Relaxed structures: La2PdAu3Ge4

In La2PdAu3Ge4, one Au atom in 12 (5-fold site) was replaced by Ag, In or Pt. All runs used one cell of 40 atoms, in which the atoms and the lattice relaxed.

La2PdAu3Ge4 (P4mm), relaxed in r2SCAN:
{"group": "P4mm", "cell": {"a": 4.465, "c": 10.342}, "sites": [["Au", "1a", 0, 0, 0.8802], ["Au", "2c", 0, 0.5, 0.2555], ["Ge", "1a", 0, 0, 0.1218], ["Ge", "1b", 0.5, 0.5, 0.3963], ["Ge", "2c", 0, 0.5, 0.7471], ["La", "1a", 0, 0, 0.5042], ["La", "1b", 0.5, 0.5, 0.9997], ["Pd", "1b", 0.5, 0.5, 0.6353]]}

La2PdAu3Ge4 (P4mm), relaxed in PBEsol:
{"group": "P4mm", "cell": {"a": 4.422, "c": 10.264}, "sites": [["Au", "1b", 0.5, 0.5, 0.8804], ["Au", "2c", 0, 0.5, 0.2557], ["Ge", "1a", 0, 0, 0.3961], ["Ge", "1b", 0.5, 0.5, 0.1218], ["Ge", "2c", 0, 0.5, 0.747], ["La", "1a", 0, 0, 0.9998], ["La", "1b", 0.5, 0.5, 0.5049], ["Pd", "1a", 0, 0, 0.6343]]}

Ag substituting for Au (5-fold site) in La2PdAu3Ge4 (P4mm), 1 in 12, relaxed in r2SCAN:
{"group": "I4mm", "cell": {"a": 8.931, "c": 20.684}, "sites": [["Ag", "2a", 0, 0, 0.3094], ["Au", "2a", 0, 0, 0.8106], ["Au", "4b", 0, 0.5, 0.3097], ["Au", "8d", 0, 0.25, 0.6224], ["Au", "8d", 0, 0.2501, 0.122], ["Ge", "2a", 0, 0, 0.1886], ["Ge", "2a", 0, 0, 0.6895], ["Ge", "4b", 0, 0.5, 0.1889], ["Ge", "8c", 0.2497, 0.2497, 0.5519], ["Ge", "8d", 0, 0.2504, 0.3761], ["Ge", "8d", 0, 0.2508, 0.8767], ["La", "2a", 0, 0, 0.4984], ["La", "2a", 0, 0, 0.998], ["La", "4b", 0, 0.5, 0.4978], ["La", "8c", 0.2496, 0.2496, 0.7501], ["Pd", "8c", 0.2499, 0.2499, 0.4324]]}

Ag substituting for Au (5-fold site) in La2PdAu3Ge4 (P4mm), 1 in 12, relaxed in PBEsol:
{"group": "I4mm", "cell": {"a": 8.843, "c": 20.529}, "sites": [["Ag", "2a", 0, 0, 0.3091], ["Au", "2a", 0, 0, 0.8105], ["Au", "4b", 0, 0.5, 0.3097], ["Au", "8d", 0, 0.25, 0.6223], ["Au", "8d", 0, 0.25, 0.1219], ["Ge", "2a", 0, 0, 0.1889], ["Ge", "2a", 0, 0, 0.6896], ["Ge", "4b", 0, 0.5, 0.189], ["Ge", "8c", 0.2497, 0.2497, 0.5519], ["Ge", "8d", 0, 0.2496, 0.3761], ["Ge", "8d", 0, 0.2507, 0.8768], ["La", "2a", 0, 0, 0.498], ["La", "2a", 0, 0, 0.9976], ["La", "4b", 0, 0.5, 0.4974], ["La", "8c", 0.2497, 0.2497, 0.7501], ["Pd", "8c", 0.2498, 0.2498, 0.4329]]}

In substituting for Au (5-fold site) in La2PdAu3Ge4 (P4mm), 1 in 12, relaxed in r2SCAN:
{"group": "I4mm", "cell": {"a": 8.99, "c": 20.614}, "sites": [["Au", "2a", 0, 0, 0.8101], ["Au", "4b", 0, 0.5, 0.3091], ["Au", "8d", 0, 0.2502, 0.6226], ["Au", "8d", 0, 0.2544, 0.1212], ["Ge", "2a", 0, 0, 0.1818], ["Ge", "2a", 0, 0, 0.6886], ["Ge", "4b", 0, 0.5, 0.1884], ["Ge", "8c", 0.2495, 0.2495, 0.5521], ["Ge", "8d", 0, 0.25, 0.8765], ["Ge", "8d", 0, 0.2586, 0.3788], ["In", "2a", 0, 0, 0.3087], ["La", "2a", 0, 0, 0.4999], ["La", "2a", 0, 0, 0.9981], ["La", "4b", 0, 0.5, 0.4992], ["La", "8c", 0.2473, 0.2473, 0.7503], ["Pd", "8c", 0.2494, 0.2494, 0.9319]]}

In substituting for Au (5-fold site) in La2PdAu3Ge4 (P4mm), 1 in 12, relaxed in PBEsol:
{"group": "I4mm", "cell": {"a": 8.899, "c": 20.474}, "sites": [["Au", "2a", 0, 0, 0.81], ["Au", "4b", 0, 0.5, 0.3095], ["Au", "8d", 0, 0.2504, 0.6226], ["Au", "8d", 0, 0.2551, 0.121], ["Ge", "2a", 0, 0, 0.1808], ["Ge", "2a", 0, 0, 0.6887], ["Ge", "4b", 0, 0.5, 0.1889], ["Ge", "8c", 0.2495, 0.2495, 0.5521], ["Ge", "8d", 0, 0.2498, 0.8766], ["Ge", "8d", 0, 0.2573, 0.3789], ["In", "2a", 0, 0, 0.3072], ["La", "2a", 0, 0, 0.4996], ["La", "2a", 0, 0, 0.9979], ["La", "4b", 0, 0.5, 0.4986], ["La", "8c", 0.2477, 0.2477, 0.7504], ["Pd", "8c", 0.2495, 0.2495, 0.9325]]}

Pt substituting for Au (5-fold site) in La2PdAu3Ge4 (P4mm), 1 in 12, relaxed in r2SCAN:
{"group": "I4mm", "cell": {"a": 8.913, "c": 20.639}, "sites": [["Au", "2a", 0, 0, 0.8084], ["Au", "4b", 0, 0.5, 0.3105], ["Au", "8d", 0, 0.2466, 0.1231], ["Au", "8d", 0, 0.2508, 0.6216], ["Ge", "2a", 0, 0, 0.1955], ["Ge", "2a", 0, 0, 0.688], ["Ge", "4b", 0, 0.5, 0.1892], ["Ge", "8c", 0.2496, 0.2496, 0.0517], ["Ge", "8d", 0, 0.2455, 0.3756], ["Ge", "8d", 0, 0.2491, 0.8756], ["La", "2a", 0, 0, 0.4972], ["La", "2a", 0, 0, 0.9977], ["La", "4b", 0, 0.5, 0.4969], ["La", "8c", 0.2491, 0.2491, 0.25], ["Pd", "8c", 0.2495, 0.2495, 0.9321], ["Pt", "2a", 0, 0, 0.3148]]}

Pt substituting for Au (5-fold site) in La2PdAu3Ge4 (P4mm), 1 in 12, relaxed in PBEsol:
{"group": "I4mm", "cell": {"a": 8.829, "c": 20.486}, "sites": [["Au", "2a", 0, 0, 0.8085], ["Au", "4b", 0, 0.5, 0.3102], ["Au", "8d", 0, 0.2468, 0.123], ["Au", "8d", 0, 0.2506, 0.6216], ["Ge", "2a", 0, 0, 0.1949], ["Ge", "2a", 0, 0, 0.6881], ["Ge", "4b", 0, 0.5, 0.1891], ["Ge", "8c", 0.2496, 0.2496, 0.0518], ["Ge", "8d", 0, 0.2462, 0.3757], ["Ge", "8d", 0, 0.2493, 0.8758], ["La", "2a", 0, 0, 0.4968], ["La", "2a", 0, 0, 0.9976], ["La", "4b", 0, 0.5, 0.4967], ["La", "8c", 0.249, 0.249, 0.2502], ["Pd", "8c", 0.2496, 0.2496, 0.9326], ["Pt", "2a", 0, 0, 0.3143]]}
